Relaxed structures from a DFT study of MoOCl4 adsorbed on TiN(111), with a full layer of O in the places of the next N, and H on one O in three

They can include metastable forms and reference structures, such as a clean host or a free molecule. Learned potentials proposed many of the starting structures, and made any amorphous part.

A slab (Cl4H4MoN36O25Ti48), relaxed in r2SCAN+rVV10 with the first 48 atoms held:
118
Lattice="10.3475 0 0 -5.1737 8.9612 0 0 0 31" pbc="T T F"
O 1.725 0 5
O 6.898 0 5
O -0.862 1.494 5
O 4.311 1.494 5
O 1.725 2.987 5
O 6.898 2.987 5
O -0.862 4.481 5
O 4.311 4.481 5
O -3.449 5.974 5
O 1.725 5.974 5
O -0.862 7.468 5
O 4.311 7.468 5
Ti 3.449 0 5.95
Ti 8.623 0 5.95
Ti 0.862 1.494 5.95
Ti 6.036 1.494 5.95
Ti -1.725 2.987 5.95
Ti 3.449 2.987 5.95
Ti 0.862 4.481 5.95
Ti 6.036 4.481 5.95
Ti -1.725 5.974 5.95
Ti 3.449 5.974 5.95
Ti -4.311 7.468 5.95
Ti 0.862 7.468 5.95
N 0 0 7.17
N 5.174 0 7.17
N 2.587 1.494 7.17
N 7.761 1.494 7.17
N 0 2.987 7.17
N 5.174 2.987 7.17
N -2.587 4.481 7.17
N 2.587 4.481 7.17
N 0 5.974 7.17
N 5.174 5.974 7.17
N -2.587 7.468 7.17
N 2.587 7.468 7.17
Ti 1.725 0 8.389
Ti 6.898 0 8.389
Ti -0.862 1.494 8.389
Ti 4.311 1.494 8.389
Ti 1.725 2.987 8.389
Ti 6.898 2.987 8.389
Ti -0.862 4.481 8.389
Ti 4.311 4.481 8.389
Ti -3.449 5.974 8.389
Ti 1.725 5.974 8.389
Ti -0.862 7.468 8.389
Ti 4.311 7.468 8.389
N 0.87 1.517 9.603
N 6.044 1.48 9.597
N -1.717 2.992 9.619
N 3.456 2.994 9.617
N 0.868 4.484 9.618
N 6.027 4.48 9.615
N -1.747 5.979 9.604
N 3.446 5.98 9.61
N 0.87 7.463 9.613
N 6.03 7.466 9.619
N -1.731 8.958 9.619
N 3.452 8.951 9.61
Ti 0.021 0.047 10.79
Ti 2.59 1.52 10.838
Ti 7.768 1.48 10.821
Ti 5.208 2.939 10.813
Ti 7.736 4.489 10.839
Ti -0.053 5.979 10.793
Ti 0.006 8.947 10.825
Ti 0.022 3.011 10.863
Ti 2.619 4.52 10.88
Ti 5.126 5.969 10.875
Ti 2.612 7.433 10.892
Ti -2.611 7.465 10.861
N 4.347 4.423 12.012
N 1.682 5.985 12.024
N 4.322 7.509 12.026
N 1.73 8.953 12.05
N -0.853 1.5 12.064
N 4.323 1.502 12.065
N 1.717 2.999 12.075
N 6.885 2.983 12.065
N -0.856 4.474 12.074
N -3.452 5.985 12.072
N -0.872 7.464 12.068
N -3.446 8.953 12.073
Ti 8.671 0.006 13.215
Ti 3.4 3.06 13.221
Ti 0.967 4.579 13.24
Ti 6.003 4.562 13.222
Ti 0.839 7.434 13.21
Ti 5.907 7.435 13.226
Ti 3.51 0.075 13.269
Ti 0.914 1.412 13.275
Ti 6.083 1.427 13.265
Ti 8.532 2.983 13.26
Ti -1.67 5.895 13.275
O 10.341 0.003 14.245
O 2.598 1.495 14.234
O 7.768 1.47 14.245
O 7.748 4.471 14.232
O 0.005 5.979 14.247
O 0.015 8.944 14.246
O 5.184 2.971 14.345
O 2.585 4.487 14.34
O 5.171 5.981 14.343
O 0.002 2.992 14.363
O -2.595 7.465 14.365
O 2.565 7.507 14.48
H 0.004 3.02 15.328
H 5.085 3.122 15.309
H -2.634 7.463 15.33
H 2.28 7.973 15.283
Ti 3.584 5.762 15.384
O 4.39 4.268 16.426
Cl 4.563 7.496 17.009
Cl 1.812 5.887 17.071
Mo 4.11 5.323 17.852
Cl 6.177 5.311 18.814
Cl 3.037 4.239 19.542

A slab (Cl4H4MoN36O25Ti48), relaxed in r2SCAN+rVV10 with the first 48 atoms held:
118
Lattice="10.3475 0 0 -5.1737 8.9612 0 0 0 31" pbc="T T F"
O 1.725 0 5
O 6.898 0 5
O -0.862 1.494 5
O 4.311 1.494 5
O 1.725 2.987 5
O 6.898 2.987 5
O -0.862 4.481 5
O 4.311 4.481 5
O -3.449 5.974 5
O 1.725 5.974 5
O -0.862 7.468 5
O 4.311 7.468 5
Ti 3.449 0 5.95
Ti 8.623 0 5.95
Ti 0.862 1.494 5.95
Ti 6.036 1.494 5.95
Ti -1.725 2.987 5.95
Ti 3.449 2.987 5.95
Ti 0.862 4.481 5.95
Ti 6.036 4.481 5.95
Ti -1.725 5.974 5.95
Ti 3.449 5.974 5.95
Ti -4.311 7.468 5.95
Ti 0.862 7.468 5.95
N 0 0 7.17
N 5.174 0 7.17
N 2.587 1.494 7.17
N 7.761 1.494 7.17
N 0 2.987 7.17
N 5.174 2.987 7.17
N -2.587 4.481 7.17
N 2.587 4.481 7.17
N 0 5.974 7.17
N 5.174 5.974 7.17
N -2.587 7.468 7.17
N 2.587 7.468 7.17
Ti 1.725 0 8.389
Ti 6.898 0 8.389
Ti -0.862 1.494 8.389
Ti 4.311 1.494 8.389
Ti 1.725 2.987 8.389
Ti 6.898 2.987 8.389
Ti -0.862 4.481 8.389
Ti 4.311 4.481 8.389
Ti -3.449 5.974 8.389
Ti 1.725 5.974 8.389
Ti -0.862 7.468 8.389
Ti 4.311 7.468 8.389
N 0.868 1.493 9.619
N 6.029 1.496 9.62
N -1.718 2.984 9.62
N 3.456 2.98 9.618
N 0.869 4.459 9.601
N 6.044 4.494 9.593
N -1.722 5.983 9.613
N 3.443 5.981 9.62
N -4.305 7.474 9.612
N 0.86 7.472 9.619
N -1.727 8.957 9.608
N 3.426 8.957 9.603
Ti 10.298 -0.001 10.794
Ti 7.74 1.482 10.846
Ti 5.203 3.039 10.816
Ti -2.581 4.494 10.82
Ti 2.588 4.457 10.834
Ti 0.024 5.929 10.794
Ti 5.182 5.983 10.822
Ti 5.125 0.011 10.879
Ti 2.622 1.454 10.878
Ti 0.023 2.974 10.87
Ti -2.565 7.509 10.896
Ti 2.561 7.483 10.871
N 4.342 1.548 12.019
N -3.442 5.987 12.045
N -0.85 7.426 12.023
N -3.483 8.954 12.029
N -0.856 1.499 12.074
N 1.72 2.986 12.067
N 6.885 2.992 12.07
N -0.85 4.47 12.068
N 4.323 4.475 12.061
N 1.723 5.983 12.076
N 4.298 7.478 12.066
N 1.721 8.95 12.081
Ti 0.923 1.412 13.199
Ti 5.999 1.412 13.225
Ti 3.409 2.948 13.197
Ti -1.674 5.955 13.195
Ti 0.73 7.502 13.225
Ti 5.994 7.508 13.192
Ti 8.675 0.092 13.299
Ti 8.539 3 13.272
Ti 0.911 4.572 13.301
Ti 6.085 4.568 13.263
Ti 3.503 5.907 13.255
O 7.743 1.496 14.245
O -2.589 4.502 14.25
O 2.592 4.471 14.234
O 5.19 5.99 14.246
O 0.008 2.981 14.343
O 5.18 3.019 14.347
O -0.014 5.974 14.257
O -5.165 8.953 14.255
O 2.625 1.491 14.394
O 2.58 7.466 14.368
O -0.06 8.948 14.351
O -2.597 7.418 14.504
Ti 3.482 0.165 15.295
H 0.136 2.826 15.303
H 5.172 2.992 15.319
H -2.947 6.929 15.268
H 2.581 7.422 15.332
O 0.992 2.112 16.673
Cl 4.891 1.383 16.89
Cl -2.748 8.316 17.275
Mo 2.491 1.867 17.378
Cl 3.184 4.06 17.584
Cl 2.188 1.554 19.605

A slab (Cl4H4MoN36O25Ti48, net moment 1 μB), relaxed in r2SCAN+rVV10 with the first 48 atoms held:
118
Lattice="10.3475 0 0 -5.1737 8.9612 0 0 0 31" pbc="T T F"
O 1.725 0 5
O 6.898 0 5
O -0.862 1.494 5
O 4.311 1.494 5
O 1.725 2.987 5
O 6.898 2.987 5
O -0.862 4.481 5
O 4.311 4.481 5
O -3.449 5.974 5
O 1.725 5.974 5
O -0.862 7.468 5
O 4.311 7.468 5
Ti 3.449 0 5.95
Ti 8.623 0 5.95
Ti 0.862 1.494 5.95
Ti 6.036 1.494 5.95
Ti -1.725 2.987 5.95
Ti 3.449 2.987 5.95
Ti 0.862 4.481 5.95
Ti 6.036 4.481 5.95
Ti -1.725 5.974 5.95
Ti 3.449 5.974 5.95
Ti -4.311 7.468 5.95
Ti 0.862 7.468 5.95
N 0 0 7.17
N 5.174 0 7.17
N 2.587 1.494 7.17
N 7.761 1.494 7.17
N 0 2.987 7.17
N 5.174 2.987 7.17
N -2.587 4.481 7.17
N 2.587 4.481 7.17
N 0 5.974 7.17
N 5.174 5.974 7.17
N -2.587 7.468 7.17
N 2.587 7.468 7.17
Ti 1.725 0 8.389
Ti 6.898 0 8.389
Ti -0.862 1.494 8.389
Ti 4.311 1.494 8.389
Ti 1.725 2.987 8.389
Ti 6.898 2.987 8.389
Ti -0.862 4.481 8.389
Ti 4.311 4.481 8.389
Ti -3.449 5.974 8.389
Ti 1.725 5.974 8.389
Ti -0.862 7.468 8.389
Ti 4.311 7.468 8.389
N 0.871 1.518 9.604
N 6.045 1.479 9.598
N -1.718 2.991 9.618
N 3.456 2.994 9.616
N 0.868 4.484 9.617
N 6.026 4.48 9.613
N -1.747 5.979 9.604
N 3.446 5.98 9.61
N 0.87 7.463 9.613
N 6.03 7.466 9.618
N -1.729 8.958 9.617
N 3.451 8.95 9.61
Ti 0.02 0.048 10.789
Ti 2.593 1.517 10.833
Ti 7.769 1.479 10.823
Ti 5.209 2.939 10.809
Ti 7.736 4.487 10.833
Ti -0.053 5.98 10.792
Ti 0.006 8.946 10.826
Ti 0.02 3.012 10.859
Ti 2.617 4.521 10.877
Ti 5.127 5.97 10.871
Ti 2.612 7.433 10.892
Ti -2.61 7.468 10.857
N 4.348 4.42 12.005
N 1.681 5.987 12.024
N 4.321 7.512 12.024
N -0.854 1.499 12.064
N 4.323 1.501 12.064
N 1.717 3.002 12.075
N 6.886 2.982 12.064
N -0.855 4.474 12.073
N -3.453 5.986 12.069
N -0.871 7.465 12.068
N -3.445 8.953 12.072
N 1.729 8.955 12.053
Ti 3.405 3.064 13.225
Ti 5.999 4.562 13.223
Ti 0.85 7.435 13.217
Ti 5.9 7.427 13.234
Ti 3.491 8.96 13.225
Ti 3.51 0.075 13.273
Ti 0.913 1.413 13.27
Ti 6.078 1.438 13.275
Ti 8.533 2.985 13.262
Ti 0.983 4.584 13.256
Ti -1.671 5.897 13.271
O 10.342 0.001 14.239
O 2.597 1.493 14.228
O 7.769 1.475 14.241
O 7.75 4.471 14.224
O 0.005 5.975 14.241
O 0.011 8.945 14.244
O 5.18 2.982 14.344
O 2.585 4.477 14.315
O 5.181 5.976 14.313
O 0.001 2.992 14.361
O -2.595 7.464 14.364
O 2.556 7.521 14.485
H 0.004 3.022 15.326
H 5.037 3.209 15.309
H -2.64 7.451 15.329
H 2.272 7.965 15.301
Ti 3.612 5.729 15.45
O 4.381 4.242 16.361
Cl 4.694 7.458 16.976
Cl 1.895 5.849 17.103
Mo 4.324 5.308 17.891
Cl 6.522 5.071 18.479
Cl 3.333 4.595 19.801

A slab (Cl4H4MoN36O25Ti48, net moment 0.7 μB), relaxed in rev-vdW-DF2 with the first 48 atoms held:
118
Lattice="10.362 0 0 -5.181 8.9737 0 0 0 31.0434" pbc="T T F"
O 1.727 0 5.007
O 6.908 0 5.007
O -0.863 1.496 5.007
O 4.317 1.496 5.007
O 1.727 2.991 5.007
O 6.908 2.991 5.007
O -0.863 4.487 5.007
O 4.317 4.487 5.007
O -3.454 5.982 5.007
O 1.727 5.982 5.007
O -0.863 7.479 5.007
O 4.317 7.479 5.007
Ti 3.454 0 5.958
Ti 8.635 0 5.958
Ti 0.863 1.496 5.958
Ti 6.045 1.496 5.958
Ti -1.727 2.991 5.958
Ti 3.454 2.991 5.958
Ti 0.863 4.487 5.958
Ti 6.045 4.487 5.958
Ti -1.727 5.982 5.958
Ti 3.454 5.982 5.958
Ti -4.317 7.479 5.958
Ti 0.863 7.479 5.958
N 0 0 7.18
N 5.181 0 7.18
N 2.591 1.496 7.18
N 7.772 1.496 7.18
N 0 2.991 7.18
N 5.181 2.991 7.18
N -2.591 4.487 7.18
N 2.591 4.487 7.18
N 0 5.982 7.18
N 5.181 5.982 7.18
N -2.591 7.479 7.18
N 2.591 7.479 7.18
Ti 1.727 0 8.401
Ti 6.908 0 8.401
Ti -0.863 1.496 8.401
Ti 4.317 1.496 8.401
Ti 1.727 2.991 8.401
Ti 6.908 2.991 8.401
Ti -0.863 4.487 8.401
Ti 4.317 4.487 8.401
Ti -3.454 5.982 8.401
Ti 1.727 5.982 8.401
Ti -0.863 7.479 8.401
Ti 4.317 7.479 8.401
N 0.872 1.519 9.617
N 6.053 1.482 9.611
N -1.72 2.996 9.632
N 3.46 2.998 9.63
N 0.868 4.49 9.631
N 6.036 4.486 9.627
N -1.749 5.988 9.617
N 3.451 5.988 9.623
N 0.871 7.474 9.626
N 6.04 7.476 9.631
N -1.733 8.971 9.631
N 3.456 8.964 9.624
Ti 0.021 0.046 10.807
Ti 7.779 1.484 10.838
Ti 5.214 2.945 10.826
Ti -0.05 5.987 10.809
Ti 0.005 8.961 10.841
Ti 2.594 1.519 10.852
Ti 0.019 3.014 10.877
Ti 2.62 4.525 10.889
Ti 7.749 4.495 10.851
Ti 5.136 5.978 10.884
Ti 2.614 7.446 10.903
Ti -2.612 7.477 10.875
N 4.35 4.434 12.026
N 1.69 5.994 12.042
N 4.325 7.515 12.043
N -0.855 1.502 12.079
N 4.329 1.505 12.08
N 1.72 3.004 12.089
N 6.894 2.988 12.08
N -0.855 4.48 12.089
N -3.457 5.994 12.085
N -0.872 7.475 12.083
N -3.45 8.964 12.087
N 1.732 8.966 12.066
Ti 8.68 0.005 13.236
Ti 3.407 3.063 13.239
Ti 6.012 4.565 13.237
Ti 0.843 7.444 13.229
Ti 5.916 7.446 13.245
Ti 3.513 0.074 13.287
Ti 0.914 1.415 13.289
Ti 6.088 1.433 13.287
Ti 8.545 2.987 13.278
Ti 0.971 4.586 13.263
Ti -1.675 5.904 13.29
O 10.356 0 14.269
O 2.601 1.497 14.26
O 7.778 1.474 14.272
O 7.76 4.479 14.258
O 0.006 5.985 14.271
O 0.014 8.958 14.273
O 0.001 2.995 14.389
O 5.189 2.98 14.369
O 2.589 4.492 14.355
O 5.18 5.988 14.356
O -2.597 7.475 14.391
O 2.566 7.523 14.511
H 5.067 3.164 15.345
H 2.272 7.99 15.322
H 0.003 3.021 15.364
Ti 3.604 5.753 15.439
H -2.636 7.468 15.367
O 4.386 4.252 16.437
Cl 4.66 7.49 17.039
Cl 1.881 5.902 17.14
Mo 4.233 5.331 17.91
Cl 6.38 5.187 18.689
Cl 3.19 4.438 19.728

A slab (Cl4H4MoN36O25Ti48, net moment 1 μB), relaxed in vdW-DF2 with the first 48 atoms held:
118
Lattice="10.6041 0 0 -5.3021 9.1834 0 0 0 31.7688" pbc="T T F"
O 1.768 0 5.124
O 7.069 0 5.124
O -0.883 1.531 5.124
O 4.418 1.531 5.124
O 1.768 3.061 5.124
O 7.069 3.061 5.124
O -0.883 4.592 5.124
O 4.418 4.592 5.124
O -3.535 6.122 5.124
O 1.768 6.122 5.124
O -0.883 7.653 5.124
O 4.418 7.653 5.124
Ti 3.534 0 6.098
Ti 8.837 0 6.098
Ti 0.883 1.531 6.098
Ti 6.186 1.531 6.098
Ti -1.768 3.061 6.098
Ti 3.534 3.061 6.098
Ti 0.883 4.592 6.098
Ti 6.186 4.592 6.098
Ti -1.768 6.122 6.098
Ti 3.534 6.122 6.098
Ti -4.418 7.653 6.098
Ti 0.883 7.653 6.098
N 0 0 7.348
N 5.302 0 7.348
N 2.651 1.531 7.348
N 7.953 1.531 7.348
N 0 3.061 7.348
N 5.302 3.061 7.348
N -2.651 4.592 7.348
N 2.651 4.592 7.348
N 0 6.122 7.348
N 5.302 6.122 7.348
N -2.651 7.653 7.348
N 2.651 7.653 7.348
Ti 1.768 0 8.597
Ti 7.069 0 8.597
Ti -0.883 1.531 8.597
Ti 4.418 1.531 8.597
Ti 1.768 3.061 8.597
Ti 7.069 3.061 8.597
Ti -0.883 4.592 8.597
Ti 4.418 4.592 8.597
Ti -3.535 6.122 8.597
Ti 1.768 6.122 8.597
Ti -0.883 7.653 8.597
Ti 4.418 7.653 8.597
N 6.195 1.515 9.832
N 0.893 1.558 9.841
N 6.175 4.59 9.849
N -1.791 6.129 9.841
N 3.531 6.129 9.846
N 0.891 7.646 9.848
N 3.538 9.172 9.846
N -1.76 3.066 9.857
N 3.542 3.069 9.852
N 0.888 4.596 9.855
N 6.18 7.652 9.855
N -1.773 9.18 9.857
Ti 0.022 0.058 11.047
Ti 7.966 1.513 11.081
Ti 2.659 1.563 11.095
Ti 5.342 3.002 11.078
Ti 0.024 3.096 11.137
Ti 7.919 4.601 11.092
Ti -0.061 6.129 11.053
Ti 5.242 6.115 11.145
Ti -2.685 7.653 11.135
Ti 0.008 9.163 11.085
Ti 2.689 4.642 11.153
Ti 2.682 7.611 11.177
N 4.462 4.519 12.294
N 1.714 6.133 12.314
N 4.435 7.706 12.312
N 1.773 9.176 12.345
N -0.874 1.537 12.357
N 4.432 1.532 12.358
N 1.761 3.08 12.375
N 7.06 3.052 12.357
N -0.881 4.589 12.369
N -3.542 6.134 12.367
N -0.893 7.648 12.364
N -3.532 9.18 12.367
Ti 6.142 4.688 13.547
Ti 0.874 7.615 13.541
Ti 3.579 9.181 13.549
Ti 3.606 0.082 13.602
Ti 0.941 1.426 13.612
Ti 6.237 1.457 13.603
Ti 8.735 3.057 13.587
Ti 3.482 3.151 13.551
Ti 1.032 4.704 13.591
Ti -1.695 6.027 13.616
Ti 6.033 7.6 13.558
O 10.597 0.003 14.575
O 2.663 1.532 14.561
O 7.961 1.514 14.574
O 7.939 4.584 14.557
O 0.008 6.124 14.581
O 0.013 9.17 14.578
O 5.314 3.046 14.682
O 0.004 3.066 14.699
O 2.661 4.603 14.677
O 5.289 6.125 14.668
O -2.659 7.646 14.701
O 2.623 7.713 14.845
H -0.002 3.09 15.671
H 5.212 3.198 15.655
H -2.705 7.642 15.674
H 2.332 8.156 15.667
Ti 3.71 5.87 15.839
O 4.475 4.357 16.81
Cl 4.937 7.682 17.409
Cl 2.011 6.098 17.555
Mo 4.578 5.479 18.325
Cl 6.843 5.17 18.79
Cl 3.625 4.888 20.345
